Relaxed crystal structures

SnBrF (Aem2), relaxed in r2SCAN+rVV10:
{"group": "Aem2", "cell": {"a": 7.657, "b": 5.86, "c": 6.117}, "sites": [["Sn", "4c", 0.1851, 0.25, 0.178], ["F", "4a", 0, 0, 0.0235], ["Br", "4c", 0.3417, 0.25, 0.7711]]}

SnBrF (Pmn21), relaxed in r2SCAN+rVV10:
{"group": "Pmn2_1", "cell": {"a": 4.093, "b": 7.708, "c": 4.301}, "sites": [["Sn", "2a", 0, 0.1861, 0.128], ["F", "2a", 0, 1.0021, 0.5061], ["Br", "2a", 0, 0.6571, 0.0094]]}

SnBrF (P21), relaxed in r2SCAN+rVV10:
{"group": "P2_1", "cell": {"a": 4.317, "b": 4.192, "c": 7.681, "beta": 90.77}, "sites": [["Sn", "2a", 0.3397, 0.36, 0.191], ["F", "2a", 0.7038, 0.2621, -0.0014], ["Br", "2a", 0.7564, 0.7755, 0.3423]]}

PbIBr (R-3m), relaxed in r2SCAN+rVV10:
{"group": "R-3m", "cell": {"a": 4.51, "c": 39.572}, "sites": [["Pb", "6c", 0, 0, 0.2424], ["Br", "6c", 0, 0, 0.1309], ["I", "6c", 0, 0, 0.3758]]}

PbBrF (R-3m), relaxed in r2SCAN+rVV10:
{"group": "R-3m", "cell": {"a": 4.234, "c": 29.928}, "sites": [["Pb", "6c", 0, 0, 0.2235], ["F", "6c", 0, 0, 0.1379], ["Br", "6c", 0, 0, 0.3843]]}

SbOBr (Pmn21), relaxed in r2SCAN+rVV10:
{"group": "Pmn2_1", "cell": {"a": 3.783, "b": 8.111, "c": 4.006}, "sites": [["Sb", "2a", 0, 0.1472, 0.09], ["O", "2a", 0, 0.9986, 0.5039], ["Br", "2a", 0, 0.6616, -0.0176]]}
